Relaxed structures from a DFT study of CCHCHCHC adsorbed on Ru(0001) precovered with 9.8 O per nm²

They can include metastable forms and reference structures, such as a clean host or a free molecule. Learned potentials proposed many of the starting structures, and made any amorphous part.

A slab (C5H3O10Ru64), relaxed in rev-vdW-DF2 with the first 32 atoms held:
82
Lattice="10.8425 0 0 -5.4212 9.3898 0 0 0 25" pbc="T T F"
Ru 0 1.565 6
Ru 2.711 1.565 6
Ru 5.421 1.565 6
Ru 8.132 1.565 6
Ru -1.355 3.912 6
Ru 1.355 3.912 6
Ru 4.066 3.912 6
Ru 6.777 3.912 6
Ru -2.711 6.26 6
Ru 0 6.26 6
Ru 2.711 6.26 6
Ru 5.421 6.26 6
Ru -4.066 8.607 6
Ru -1.355 8.607 6
Ru 1.355 8.607 6
Ru 4.066 8.607 6
Ru 1.355 0.783 8.138
Ru 4.066 0.783 8.138
Ru 6.777 0.783 8.138
Ru 9.487 0.783 8.138
Ru 0 3.13 8.138
Ru 2.711 3.13 8.138
Ru 5.421 3.13 8.138
Ru 8.132 3.13 8.138
Ru -1.355 5.477 8.138
Ru 1.355 5.477 8.138
Ru 4.066 5.477 8.138
Ru 6.777 5.477 8.138
Ru -2.711 7.825 8.138
Ru 0 7.825 8.138
Ru 2.711 7.825 8.138
Ru 5.421 7.825 8.138
Ru 2.696 1.567 10.243
Ru 8.142 1.563 10.242
Ru 4.06 3.918 10.239
Ru 6.777 3.922 10.238
Ru -2.726 6.276 10.232
Ru 2.72 6.283 10.235
Ru -0.007 1.527 10.255
Ru 5.415 1.568 10.332
Ru -1.387 3.923 10.269
Ru 1.382 3.921 10.267
Ru -0.007 6.25 10.3
Ru 5.416 6.259 10.333
Ru -4.056 8.605 10.274
Ru -1.379 8.592 10.253
Ru 1.374 8.592 10.252
Ru 4.046 8.608 10.276
Ru 4.078 0.794 12.425
Ru 6.76 0.791 12.422
Ru 2.726 3.095 12.399
Ru 5.419 3.132 12.396
Ru 8.11 3.097 12.399
Ru 0.001 3.198 12.363
Ru 4.051 5.481 12.417
Ru 6.787 5.483 12.417
Ru 5.42 7.798 12.437
Ru -0.001 7.85 12.394
Ru 1.353 0.817 12.516
Ru 9.487 0.819 12.516
Ru -1.281 5.433 12.469
Ru 1.276 5.434 12.463
Ru -2.709 7.793 12.485
Ru 2.703 7.796 12.488
O 4.068 3.913 13.642
O 6.767 3.914 13.642
O 2.772 1.602 13.711
O 8.065 1.603 13.708
O -2.668 6.182 13.681
O 2.666 6.184 13.677
O -4.096 8.554 13.698
O -1.311 8.607 13.665
O 1.308 8.607 13.669
O 4.095 8.553 13.698
C -0.001 1.792 13.754
C 0.002 4.541 13.838
C -0.008 1.892 15.154
C 0.003 4.377 15.22
H -0.022 0.962 15.734
C -0.003 3.11 15.835
H 0.005 5.269 15.857
H -0.007 3.079 16.927

A slab (C5H3O10Ru64), relaxed in rev-vdW-DF2 with the first 32 atoms held:
82
Lattice="10.8425 0 0 -5.4212 9.3898 0 0 0 25" pbc="T T F"
Ru 0 1.565 6
Ru 2.711 1.565 6
Ru 5.421 1.565 6
Ru 8.132 1.565 6
Ru -1.355 3.912 6
Ru 1.355 3.912 6
Ru 4.066 3.912 6
Ru 6.777 3.912 6
Ru -2.711 6.26 6
Ru 0 6.26 6
Ru 2.711 6.26 6
Ru 5.421 6.26 6
Ru -4.066 8.607 6
Ru -1.355 8.607 6
Ru 1.355 8.607 6
Ru 4.066 8.607 6
Ru 1.355 0.783 8.138
Ru 4.066 0.783 8.138
Ru 6.777 0.783 8.138
Ru 9.487 0.783 8.138
Ru 0 3.13 8.138
Ru 2.711 3.13 8.138
Ru 5.421 3.13 8.138
Ru 8.132 3.13 8.138
Ru -1.355 5.477 8.138
Ru 1.355 5.477 8.138
Ru 4.066 5.477 8.138
Ru 6.777 5.477 8.138
Ru -2.711 7.825 8.138
Ru 0 7.825 8.138
Ru 2.711 7.825 8.138
Ru 5.421 7.825 8.138
Ru 1.346 8.611 10.236
Ru 0.005 1.575 10.273
Ru 2.713 1.589 10.265
Ru 5.418 1.569 10.281
Ru 8.111 1.569 10.296
Ru -1.35 3.901 10.252
Ru 1.367 3.898 10.265
Ru 4.066 3.888 10.265
Ru 6.761 3.905 10.262
Ru -2.72 6.276 10.258
Ru -0.017 6.283 10.292
Ru 2.709 6.274 10.262
Ru 5.422 6.255 10.264
Ru -4.043 8.614 10.271
Ru -1.357 8.608 10.279
Ru 4.061 8.604 10.257
Ru 1.318 5.477 12.341
Ru 6.82 0.776 12.427
Ru 9.442 0.784 12.362
Ru 8.128 3.1 12.429
Ru -1.347 5.501 12.426
Ru 6.778 5.484 12.425
Ru 4.062 5.582 12.413
Ru 0.048 7.771 12.428
Ru 2.768 7.777 12.418
Ru 5.327 7.776 12.389
Ru 1.341 0.776 12.482
Ru 4.061 0.78 12.506
Ru -0.016 3.131 12.501
Ru 5.438 3.142 12.476
Ru 2.702 3.162 12.503
Ru -2.732 7.803 12.505
C -0.06 1.505 13.705
O 2.699 1.577 13.733
O 5.5 1.561 13.685
O -1.385 3.925 13.68
O 6.795 3.925 13.663
O 4.082 4.032 13.654
O 1.338 4.062 13.692
O -2.72 6.228 13.701
O -1.297 8.534 13.68
C -4.165 8.586 13.712
O 1.441 8.569 13.661
O 4.046 7.055 13.808
C -0.446 1.166 14.998
C -4.454 8.533 15.092
H 9.679 1.812 15.513
C 0.108 0.054 15.685
H -4.06 7.693 15.674
H 5.235 9.288 16.724

A slab (C5H3O10Ru64), relaxed in rev-vdW-DF2 with the first 32 atoms held:
82
Lattice="10.8425 0 0 -5.4212 9.3898 0 0 0 25" pbc="T T F"
Ru 0 1.565 6
Ru 2.711 1.565 6
Ru 5.421 1.565 6
Ru 8.132 1.565 6
Ru -1.355 3.912 6
Ru 1.355 3.912 6
Ru 4.066 3.912 6
Ru 6.777 3.912 6
Ru -2.711 6.26 6
Ru 0 6.26 6
Ru 2.711 6.26 6
Ru 5.421 6.26 6
Ru -4.066 8.607 6
Ru -1.355 8.607 6
Ru 1.355 8.607 6
Ru 4.066 8.607 6
Ru 1.355 0.783 8.138
Ru 4.066 0.783 8.138
Ru 6.777 0.783 8.138
Ru 9.487 0.783 8.138
Ru 0 3.13 8.138
Ru 2.711 3.13 8.138
Ru 5.421 3.13 8.138
Ru 8.132 3.13 8.138
Ru -1.355 5.477 8.138
Ru 1.355 5.477 8.138
Ru 4.066 5.477 8.138
Ru 6.777 5.477 8.138
Ru -2.711 7.825 8.138
Ru 0 7.825 8.138
Ru 2.711 7.825 8.138
Ru 5.421 7.825 8.138
Ru 2.718 1.569 10.237
Ru 1.357 3.927 10.241
Ru 6.774 3.927 10.249
Ru -2.725 6.247 10.247
Ru 1.348 8.62 10.248
Ru -0.006 1.562 10.261
Ru 5.425 1.558 10.257
Ru 8.122 1.563 10.255
Ru -1.364 3.915 10.318
Ru 4.059 3.921 10.323
Ru 5.43 6.247 10.251
Ru 0.004 6.251 10.256
Ru 2.697 6.253 10.258
Ru -4.074 8.611 10.257
Ru -1.366 8.625 10.314
Ru 4.065 8.621 10.304
Ru 4.062 0.777 12.404
Ru 9.494 0.761 12.422
Ru 5.402 3.146 12.431
Ru 8.155 3.139 12.432
Ru 2.716 3.156 12.43
Ru -1.369 5.476 12.412
Ru 4.067 5.471 12.406
Ru -2.707 7.828 12.446
Ru -0.025 7.844 12.425
Ru 2.711 7.838 12.428
Ru 5.388 7.846 12.425
Ru 6.765 0.748 12.47
Ru 1.353 0.769 12.463
Ru -0.014 3.127 12.465
Ru 1.348 5.442 12.474
Ru 6.781 5.448 12.477
C 0.012 1.546 13.746
O 2.762 1.585 13.661
O 5.372 1.569 13.663
O 8.163 1.556 13.658
O 1.353 3.896 13.716
O 6.779 3.879 13.69
O -2.675 6.245 13.694
O -0.051 6.264 13.652
O 2.757 6.259 13.657
O 5.377 6.255 13.657
C -4.026 8.643 13.74
O 1.348 8.578 13.693
C -0.08 1.354 15.131
C -4.268 8.615 15.117
H -0.678 2.066 15.709
H -3.965 7.719 15.67
C 0.484 0.255 15.787
H 0.327 0.158 16.863
